Relaxed structures: P4/nmm BaHBr(001) on F-43m InP(110)

6 cells of BaHBr(001) on 5 of InP(110), with [120] along [1-11]; the film is strained by +3.0% and −2.9% in the plane and +0.3% along its normal. The learned potential PET-MAD placed the film on the substrate, for up to three pairs of terminations. DFT then relaxed up to 6 Å on each side of the interface, with the rest of the substrate held and the rest of the film rigid, and the same atoms of each slab alone.

The interface (36 Ba, 36 Br, 36 H, 55 In and 55 P atoms), relaxed in r2SCAN+rVV10:
218
Lattice="-8.3241 5.886 0 -4.162 -11.772 0 0 0 57.6" pbc="T T F"
P -6.245 -7.537 7.013
P -10.407 -1.651 7.013
P -6.245 -1.651 7.013
P -2.083 -1.651 7.013
P -6.245 4.235 7.013
In -8.327 -6.304 7.674
In -4.165 -6.304 7.674
In -8.327 -0.418 7.674
In -4.165 -0.418 7.674
In -8.327 5.468 7.674
In -6.24 -8.842 9.234
In -10.403 -2.956 9.234
In -6.24 -2.956 9.234
In -2.079 -2.956 9.234
In -6.24 2.93 9.234
P -4.16 -10.306 9.334
P -8.322 -4.42 9.334
P -4.16 -4.42 9.334
P -8.322 1.466 9.334
P -4.16 1.466 9.334
P -6.242 -7.389 11.367
In -8.322 -5.907 11.427
In -4.16 -5.907 11.427
P -10.404 -1.503 11.367
P -6.242 -1.503 11.367
P -2.08 -1.503 11.367
In -8.322 -0.021 11.427
In -4.16 -0.021 11.427
P -6.242 4.383 11.367
In -8.322 5.865 11.427
P -4.162 -10.3 13.474
In -6.243 -8.829 13.474
P -8.324 -4.414 13.474
P -4.162 -4.415 13.474
In -10.405 -2.943 13.474
In -6.243 -2.943 13.474
In -2.081 -2.943 13.474
P -8.324 1.471 13.474
P -4.162 1.471 13.474
In -6.243 2.943 13.474
P -6.243 -7.357 15.555
In -8.324 -5.886 15.555
In -4.162 -5.886 15.555
P -10.405 -1.472 15.555
P -6.243 -1.472 15.555
P -2.081 -1.472 15.555
In -8.324 0 15.555
In -4.162 0 15.555
In 0 0 15.555
P -6.243 4.414 15.555
P -4.162 -10.3 17.636
In -6.243 -8.829 17.636
P -8.324 -4.414 17.636
P -4.162 -4.415 17.636
In -10.405 -2.943 17.636
In -6.243 -2.943 17.636
In -2.081 -2.943 17.636
P -8.324 1.471 17.636
P -4.162 1.471 17.636
In -6.243 2.943 17.636
P -6.243 -7.357 19.717
In -8.324 -5.886 19.717
In -4.162 -5.886 19.717
P -10.405 -1.472 19.717
P -6.243 -1.472 19.717
P -2.081 -1.472 19.717
In -8.324 0 19.717
In -4.162 0 19.717
In 0 0 19.717
P -6.243 4.414 19.717
P -4.162 -10.3 21.798
In -6.243 -8.829 21.798
P -8.324 -4.414 21.798
P -4.162 -4.415 21.798
In -10.405 -2.943 21.798
In -6.243 -2.943 21.798
In -2.081 -2.943 21.798
P -8.324 1.471 21.798
P -4.162 1.471 21.798
In -6.243 2.943 21.798
In -8.337 -5.928 23.835
In -4.166 -5.921 23.846
In -8.335 -0.006 23.849
P -6.248 -7.394 23.885
P -10.406 -1.51 23.909
P -6.243 -1.458 23.854
P -2.086 -1.476 23.895
In -4.161 0.019 23.876
P -6.248 4.368 23.922
In -8.315 5.872 23.875
P -8.336 -4.425 25.897
P -4.188 -4.389 25.885
In -6.283 -2.946 25.926
P -8.312 1.522 25.92
P -4.174 -10.345 25.991
In -6.207 -8.821 26.022
In -10.425 -2.972 26.044
In -2.106 -2.952 25.999
P -4.158 1.48 26
In -6.227 2.993 26.119
In -8.353 -0.396 27.518
In -8.258 -6.236 27.637
In -4.215 -0.476 27.605
In -4.117 -6.128 27.693
In -8.399 5.556 27.832
P -6.33 -1.715 28.148
P -6.161 -7.503 28.185
P -2.139 -1.743 28.235
P -10.415 -1.62 28.194
P -6.204 4.354 28.309
Br -3.608 -5.098 30.442
Br -5.046 -11.072 30.495
Br -7.479 2.374 30.899
Br -9.346 -3.48 30.962
Br -7.491 -7.22 31.248
Br -5.239 -1.296 31.243
Ba -4.262 -8.185 31.812
Ba -2.176 -2.345 31.829
Ba -10.534 -6.327 31.97
Ba -8.433 -0.458 32.009
Ba -6.379 -4.287 32.105
Ba -4.319 1.607 32.142
H -6.27 -9.268 33.333
H -11.61 -4.295 33.322
H -10.58 -1.329 33.28
H -9.585 1.522 33.31
H -8.486 4.531 33.317
H -5.232 -6.274 33.377
H -4.199 -3.379 33.382
H -3.087 -0.346 33.356
H -8.478 -5.291 33.496
H -7.414 -2.332 33.471
H -6.403 0.603 33.469
H -5.411 3.509 33.467
Ba -7.386 -7.26 34.774
Ba -9.528 -3.332 34.787
Ba -5.277 -1.376 34.781
Ba -1.121 0.595 34.839
Ba -7.471 2.554 34.806
Ba -3.236 -5.301 34.855
Br -4.283 -8.239 35.897
Br -10.526 -6.277 35.897
Br -6.364 -4.315 35.897
Br -2.202 -2.353 35.897
Br -8.445 -0.391 35.897
Br -4.283 1.571 35.897
Br -7.404 -7.258 38.194
Br -3.242 -5.296 38.194
Br -9.485 -3.334 38.194
Br -5.323 -1.372 38.194
Br -1.161 0.59 38.194
Br -7.404 2.552 38.194
Ba -4.283 -8.239 39.293
Ba -10.526 -6.277 39.293
Ba -6.364 -4.315 39.293
Ba -2.202 -2.353 39.293
Ba -8.445 -0.391 39.293
Ba -4.283 1.571 39.293
H -6.364 -9.22 40.724
H -5.323 -6.277 40.724
H -8.445 -5.296 40.724
H -11.566 -4.315 40.724
H -4.283 -3.334 40.724
H -7.404 -2.353 40.724
H -10.526 -1.372 40.724
H -3.242 -0.391 40.724
H -6.364 0.59 40.724
H -9.485 1.571 40.724
H -5.323 3.533 40.724
H -8.445 4.514 40.724
Ba -7.404 -7.258 42.156
Ba -3.242 -5.296 42.156
Ba -9.485 -3.334 42.156
Ba -5.323 -1.372 42.156
Ba -1.161 0.59 42.156
Ba -7.404 2.552 42.156
Br -4.283 -8.239 43.256
Br -10.526 -6.277 43.256
Br -6.364 -4.315 43.256
Br -2.202 -2.353 43.256
Br -8.445 -0.391 43.256
Br -4.283 1.571 43.256
Br -7.404 -7.258 45.552
Br -3.242 -5.296 45.552
Br -9.485 -3.334 45.552
Br -5.323 -1.372 45.552
Br -1.161 0.59 45.552
Br -7.404 2.552 45.552
Ba -4.291 -8.235 46.639
Ba -10.534 -6.273 46.639
Ba -6.372 -4.311 46.639
Ba -2.21 -2.349 46.639
Ba -8.453 -0.387 46.639
Ba -4.291 1.575 46.639
H -6.367 -9.216 48.058
H -5.329 -6.277 48.064
H -8.448 -5.293 48.058
H -11.572 -4.315 48.064
H -4.286 -3.33 48.058
H -7.41 -2.353 48.064
H -10.529 -1.369 48.058
H -3.248 -0.391 48.064
H -6.367 0.593 48.058
H -9.491 1.571 48.064
H -5.329 3.533 48.064
H -8.448 4.518 48.058
Ba -7.405 -7.251 49.472
Ba -3.243 -5.289 49.472
Ba -9.486 -3.327 49.472
Ba -5.324 -1.365 49.472
Ba -1.162 0.597 49.472
Ba -7.405 2.559 49.472
Br -4.283 -8.233 50.653
Br -10.526 -6.271 50.653
Br -6.364 -4.309 50.653
Br -2.202 -2.347 50.653
Br -8.445 -0.385 50.653
Br -4.283 1.577 50.653

The strained slab of P4/nmm BaHBr(001) alone (36 Ba, 36 Br and 36 H atoms), relaxed in r2SCAN+rVV10:
108
Lattice="-8.3241 5.886 0 -4.162 -11.772 0 0 0 33.6" pbc="T T F"
Br -7.407 -7.254 6.898
Br -3.244 -5.293 6.899
Br -9.487 -3.329 6.899
Br -5.323 -1.369 6.902
Br -1.163 0.594 6.897
Br -7.407 2.555 6.9
Ba -4.285 -8.233 8.043
Ba -10.529 -6.271 8.041
Ba -6.367 -4.311 8.044
Ba -2.205 -2.346 8.041
Ba -8.45 -0.385 8.048
Ba -4.286 1.576 8.045
H -6.368 -9.216 9.459
H -5.327 -6.275 9.466
H -8.449 -5.293 9.458
H -11.568 -4.312 9.466
H -4.287 -3.33 9.459
H -7.408 -2.351 9.467
H -10.531 -1.368 9.46
H -3.245 -0.388 9.466
H -6.369 0.594 9.46
H -9.489 1.575 9.467
H -5.327 3.537 9.466
H -8.45 4.518 9.457
Ba -7.409 -7.254 10.875
Ba -3.246 -5.291 10.873
Ba -9.488 -3.331 10.873
Ba -5.327 -1.367 10.873
Ba -1.163 0.594 10.873
Ba -7.409 2.557 10.873
Br -4.286 -8.236 11.969
Br -10.529 -6.274 11.969
Br -6.367 -4.312 11.969
Br -2.205 -2.35 11.969
Br -8.448 -0.388 11.969
Br -4.286 1.574 11.969
Br -7.408 -7.255 14.265
Br -3.246 -5.293 14.265
Br -9.489 -3.331 14.265
Br -5.327 -1.369 14.265
Br -1.165 0.593 14.265
Br -7.408 2.555 14.265
Ba -4.286 -8.236 15.365
Ba -10.529 -6.274 15.365
Ba -6.367 -4.312 15.365
Ba -2.205 -2.35 15.365
Ba -8.448 -0.388 15.365
Ba -4.286 1.574 15.365
H -6.367 -9.217 16.796
H -5.327 -6.274 16.796
H -8.448 -5.293 16.796
H -11.57 -4.312 16.796
H -4.286 -3.331 16.796
H -7.408 -2.35 16.796
H -10.529 -1.369 16.796
H -3.246 -0.388 16.796
H -6.367 0.593 16.796
H -9.489 1.574 16.796
H -5.327 3.536 16.796
H -8.448 4.517 16.796
Ba -7.408 -7.255 18.228
Ba -3.246 -5.293 18.228
Ba -9.489 -3.331 18.228
Ba -5.327 -1.369 18.228
Ba -1.165 0.593 18.228
Ba -7.408 2.555 18.228
Br -4.286 -8.236 19.327
Br -10.529 -6.274 19.327
Br -6.367 -4.312 19.327
Br -2.205 -2.35 19.327
Br -8.448 -0.388 19.327
Br -4.286 1.574 19.327
Br -7.408 -7.255 21.624
Br -3.246 -5.293 21.624
Br -9.489 -3.331 21.624
Br -5.327 -1.369 21.624
Br -1.165 0.593 21.624
Br -7.408 2.555 21.624
Ba -4.294 -8.232 22.711
Ba -10.537 -6.27 22.711
Ba -6.375 -4.308 22.711
Ba -2.213 -2.346 22.711
Ba -8.456 -0.384 22.711
Ba -4.294 1.578 22.711
H -6.37 -9.213 24.13
H -5.333 -6.274 24.136
H -8.451 -5.29 24.13
H -11.576 -4.312 24.136
H -4.289 -3.327 24.13
H -7.414 -2.35 24.136
H -10.532 -1.365 24.13
H -3.252 -0.388 24.136
H -6.37 0.597 24.13
H -9.495 1.574 24.136
H -5.333 3.536 24.136
H -8.451 4.521 24.13
Ba -7.408 -7.248 25.544
Ba -3.246 -5.286 25.544
Ba -9.489 -3.324 25.544
Ba -5.327 -1.362 25.544
Ba -1.165 0.6 25.544
Ba -7.408 2.562 25.544
Br -4.286 -8.23 26.725
Br -10.529 -6.268 26.725
Br -6.367 -4.306 26.725
Br -2.205 -2.344 26.725
Br -8.448 -0.382 26.725
Br -4.286 1.58 26.725
